Relaxed structures from a DFT study of the reaction CH3* → CH3(g) (desorption of a radical) at a surface P atom on otherwise H-covered InP(001)-2×2

They can include metastable forms and reference structures, such as a clean host or a free molecule. Learned potentials proposed many of the starting structures, and made any amorphous part.

A slab (CH18In24P32), relaxed in r2SCAN+rVV10 with the first 28 atoms held:
75
Lattice="11.7716 0 0 0 11.7716 0 0 0 25" pbc="T T F"
H 0.703 0.703 6
H 6.588 0.703 6
H 2.24 2.24 6
H 8.126 2.24 6
H 5.183 5.183 6
H 11.069 5.183 6
H 0.703 6.588 6
H 6.588 6.588 6
H 2.24 8.126 6
H 8.126 8.126 6
H 5.183 11.069 6
H 11.069 11.069 6
P 1.472 1.472 6.929
P 7.357 1.472 6.929
P 4.414 4.414 6.929
P 10.3 4.414 6.929
P 1.472 7.357 6.929
P 7.357 7.357 6.929
P 4.414 10.3 6.929
P 10.3 10.3 6.929
In 2.943 0 8.4
In 8.829 0 8.4
In 0 2.943 8.4
In 5.886 2.943 8.4
In 2.943 5.886 8.4
In 8.829 5.886 8.4
In 0 8.829 8.4
In 5.886 8.829 8.4
P 4.468 1.449 9.88
P 10.235 1.564 9.877
P 7.451 4.347 9.863
P 1.45 4.467 9.867
P 10.355 7.336 9.88
P 4.346 7.453 9.875
P 1.565 10.233 9.863
P 7.336 10.353 9.867
In 0.038 0.023 11.137
In 5.921 5.911 11.131
In 3 3.011 11.212
In 8.886 8.898 11.212
In 5.932 0.026 11.488
In 8.888 3.019 11.536
In 0.046 5.912 11.488
In 3 8.906 11.538
P 1.508 1.501 12.541
P 7.39 7.389 12.534
P 4.475 4.476 12.578
P 10.363 10.358 12.585
P 7.4 1.516 13.065
P 10.358 4.474 13.097
P 1.516 7.4 13.068
P 4.475 10.357 13.1
In 2.917 0.307 14.28
In 0.12 2.729 14.271
In 5.701 3.075 14.288
In 3.244 5.873 14.287
In 8.778 6.178 14.276
In 6.009 8.61 14.274
In 11.573 8.935 14.291
In 9.125 11.763 14.284
P 2.273 3.709 15.441
P 8.157 9.594 15.441
P 6.671 5.197 15.503
P 0.765 11.102 15.461
P 10.976 0.897 15.818
P 3.838 2.153 15.804
P 5.106 6.766 15.81
P 9.709 8.025 15.804
H 1.929 4.032 16.776
H 7.814 9.917 16.776
H 1.099 10.785 16.799
H 7.901 3.985 17.207
C 7.129 4.757 17.233
H 6.259 4.374 17.766
H 7.517 5.633 17.754
